Relaxed structures: Mg2AgInS4

One point defect at a time was put into Mg2AgInS4: Mg vacancy (site 2 of 2); S vacancy (next to 1 Ag, 2 In and 1 Mg); Ag interstitial. The perfect cell has 32 atoms. Its lattice was held, and the atoms relaxed.

A neutral Mg vacancy (site 2 of 2) in Mg2AgInS4 (Cm), 32-atom cell, spin-polarized, relaxed in r2SCAN:
31
Lattice="0 -8.1329 0 3.2586 4.0665 -6.2687 11.5362 -4.0665 6.2939" pbc="T T T"
Ag 3.323 -4.066 -6.162
S 3.779 -1.985 -4.884
S 3.779 1.985 -4.884
Mg 5.929 -1.92 -3.616
Mg 5.929 1.92 -3.616
In 1.993 -6.044 -3.203
In 1.993 -2.089 -3.203
S 2.145 -4.066 -1.758
S 1.924 0 -1.796
S 9.378 -6.073 -1.705
S 9.378 -2.06 -1.705
S 5.334 -6.254 -1.29
S 5.334 -1.879 -1.29
Mg 11.605 -6.084 -0.574
Mg 11.605 -2.049 -0.574
Mg 4.083 0 -0.513
Ag 0.167 -4.066 -0.103
Ag 7.242 -5.966 0.13
Ag 7.242 -2.167 0.13
S 7.85 -8.133 1.35
S 7.928 -4.066 1.537
S 3.93 -4.066 1.821
S 11.271 -6.102 1.912
S 11.271 -2.031 1.912
S 3.812 -8.133 1.974
Mg 9.987 -8.133 2.613
Mg 10.081 -4.066 2.72
In 6.075 -8.133 3.057
In 5.99 -4.066 3.103
S 9.469 -8.133 4.975
S 9.458 -4.066 5.052

A neutral Mg vacancy (site 2 of 2) in Mg2AgInS4 (Cm), 32-atom cell, spin-polarized, relaxed in PBEsol:
31
Lattice="0 -8.1154 0 3.2557 4.0577 -6.235 11.4003 -4.0577 6.195" pbc="T T T"
Ag 3.341 -4.058 -6.134
S 3.755 -1.978 -4.896
S 3.755 1.978 -4.896
Mg 5.888 -1.902 -3.598
Mg 5.888 1.902 -3.598
In 2.011 -6.025 -3.177
In 2.011 -2.091 -3.177
S 1.882 0 -1.779
S 9.265 -6.064 -1.723
S 2.171 -4.058 -1.711
S 9.265 -2.051 -1.723
S 5.268 -6.216 -1.28
S 5.268 -1.9 -1.28
Mg 11.503 -6.07 -0.615
Mg 11.503 -2.045 -0.615
Mg 4.044 0 -0.513
Ag 0.202 -4.058 -0.124
Ag 7.196 -5.961 0.081
Ag 7.196 -2.154 0.081
S 7.745 -8.115 1.27
S 7.848 -4.058 1.453
S 3.874 -4.058 1.744
S 11.155 -6.096 1.854
S 11.155 -2.019 1.854
S 3.739 -8.115 1.957
Mg 9.874 -8.115 2.547
Mg 9.997 -4.058 2.664
In 6.001 -8.115 3.007
In 5.923 -4.058 3.034
S 9.379 -8.115 4.908
S 9.355 -4.058 4.985

A neutral S vacancy (next to 1 Ag, 2 In and 1 Mg) in Mg2AgInS4 (Cm), 32-atom cell, relaxed in r2SCAN:
31
Lattice="0 -8.1329 0 3.2586 4.0665 -6.2687 11.5362 -4.0665 6.2939" pbc="T T T"
Ag 3.081 0 -5.901
S 3.753 -2.144 -4.91
S 3.753 2.144 -4.91
Mg 5.79 -2.044 -3.622
Mg 5.79 2.044 -3.622
In 1.999 -5.702 -3.155
In 1.999 -2.431 -3.155
S 2.003 0 -2.012
S 9.411 -6.038 -1.628
S 9.411 -2.094 -1.628
S 5.126 -6.075 -1.28
S 5.126 -2.058 -1.28
Mg 4.008 0 -0.597
Mg 11.704 -6.083 -0.548
Mg 11.704 -2.05 -0.548
Ag 7.346 -6.304 -0.113
Ag 7.346 -1.829 -0.113
Mg 5.26 -4.066 0.031
S 7.622 -4.066 1.341
S 7.877 -8.133 1.492
S 3.84 -8.133 1.945
S 11.247 -6.105 1.877
S 11.247 -2.028 1.877
S 3.9 -4.066 2.105
Mg 9.945 -4.066 2.49
Mg 10.038 -8.133 2.603
In 6.066 -8.133 3.081
In 6.147 -4.066 3.298
S 9.35 -4.066 4.838
S 9.528 -8.133 4.968
Ag 11.634 -4.066 5.979

A neutral S vacancy (next to 1 Ag, 2 In and 1 Mg) in Mg2AgInS4 (Cm), 32-atom cell, relaxed in PBEsol:
31
Lattice="0 -8.1154 0 3.2557 4.0577 -6.235 11.4003 -4.0577 6.195" pbc="T T T"
Ag 3.052 0 -5.84
S 3.727 -2.138 -4.943
S 3.727 2.138 -4.943
Mg 5.759 -2.034 -3.638
Mg 5.759 2.034 -3.638
In 2.034 -5.695 -3.125
In 2.034 -2.42 -3.125
S 1.959 0 -1.993
S 9.305 -6.018 -1.633
S 9.305 -2.097 -1.633
S 5.071 -6.065 -1.309
S 5.071 -2.05 -1.309
Mg 11.606 -6.065 -0.574
Mg 11.606 -2.051 -0.574
Mg 3.973 0 -0.598
Ag 7.273 -6.214 -0.132
Ag 7.273 -1.901 -0.132
Mg 5.202 -4.058 -0.002
S 7.566 -4.058 1.295
S 7.763 -8.115 1.367
S 11.144 -6.1 1.835
S 11.144 -2.015 1.835
S 3.788 -8.115 1.913
S 3.863 -4.058 2.068
Mg 9.878 -4.058 2.446
Mg 9.911 -8.115 2.518
In 6.018 -8.115 3.031
In 6.103 -4.058 3.267
S 9.235 -4.058 4.773
S 9.419 -8.115 4.884
Ag 11.494 -4.058 5.884

A neutral Ag interstitial in Mg2AgInS4 (Cm), 32-atom cell, relaxed in r2SCAN:
33
Lattice="0 -8.1329 0 3.2586 4.0665 -6.2687 11.5362 -4.0665 6.2939" pbc="T T T"
Ag 3.931 -0.273 -5.193
S 3.808 2.116 -4.757
S 3.691 -2.516 -4.497
Mg 5.941 1.964 -3.524
Mg 5.88 -2.197 -3.427
In 1.969 1.985 -3.13
In 1.835 -2.187 -2.899
S 9.407 -6.166 -1.7
S 9.289 -2.117 -1.688
S 2.034 0.014 -1.653
S 1.9 -4.343 -1.443
S 5.298 -6.174 -1.219
S 5.174 -2.134 -1.135
Mg 11.599 -6.17 -0.516
Mg 11.443 -2.125 -0.506
Mg 4.217 -0.041 -0.461
Mg 4.174 -4.204 -0.439
Ag 7.466 -6.155 0.004
Ag 7.35 -2.116 0.053
S 7.902 -8.204 1.407
S 7.887 -4.139 1.443
S 11.226 -6.173 1.921
S 3.904 -8.214 2.007
S 3.828 -4.2 2.039
S 11.26 -2.106 1.982
Mg 9.961 -8.195 2.641
Mg 9.971 -4.155 2.642
In 6.186 -8.205 3.106
In 6.14 -4.147 3.118
S 9.363 -8.171 4.999
S 9.318 -4.183 4.985
Ag 11.314 -6.66 5.393
Ag 11.499 -12.068 6.095

A neutral Ag interstitial in Mg2AgInS4 (Cm), 32-atom cell, relaxed in PBEsol:
33
Lattice="0 -8.1154 0 3.2557 4.0577 -6.235 11.4003 -4.0577 6.195" pbc="T T T"
Ag 4.109 -0.26 -4.961
S 3.772 2.105 -4.721
S 3.818 -2.559 -4.624
Mg 5.929 1.999 -3.498
Mg 5.954 -2.205 -3.408
In 1.944 -6.121 -3.029
In 1.99 -2.174 -3.036
S 9.271 -6.131 -1.713
S 9.137 -2.095 -1.727
S 1.971 -0.101 -1.668
S 1.807 -4.138 -1.48
S 5.132 -6.115 -1.242
S 5.181 -2.112 -1.15
Mg 11.455 -6.138 -0.532
Mg 11.287 -2.08 -0.544
Mg 4.161 -0.057 -0.487
Mg 4.083 -4.112 -0.443
Ag 7.306 -6.13 -0.111
Ag 7.325 -2.139 0.08
S 7.82 -8.143 1.261
S 7.813 -4.185 1.35
S 11.17 -6.149 1.915
S 11.114 -2.1 1.919
S 3.908 -8.206 1.962
S 3.779 -4.156 2.013
Mg 9.86 -8.171 2.533
Mg 9.875 -4.136 2.603
In 6.199 -8.169 3.057
In 6.109 -4.115 3.072
S 9.117 -8.131 4.841
S 9.177 -4.142 4.925
Ag 11.088 -6.886 5.469
Ag 11.357 -4.125 5.983
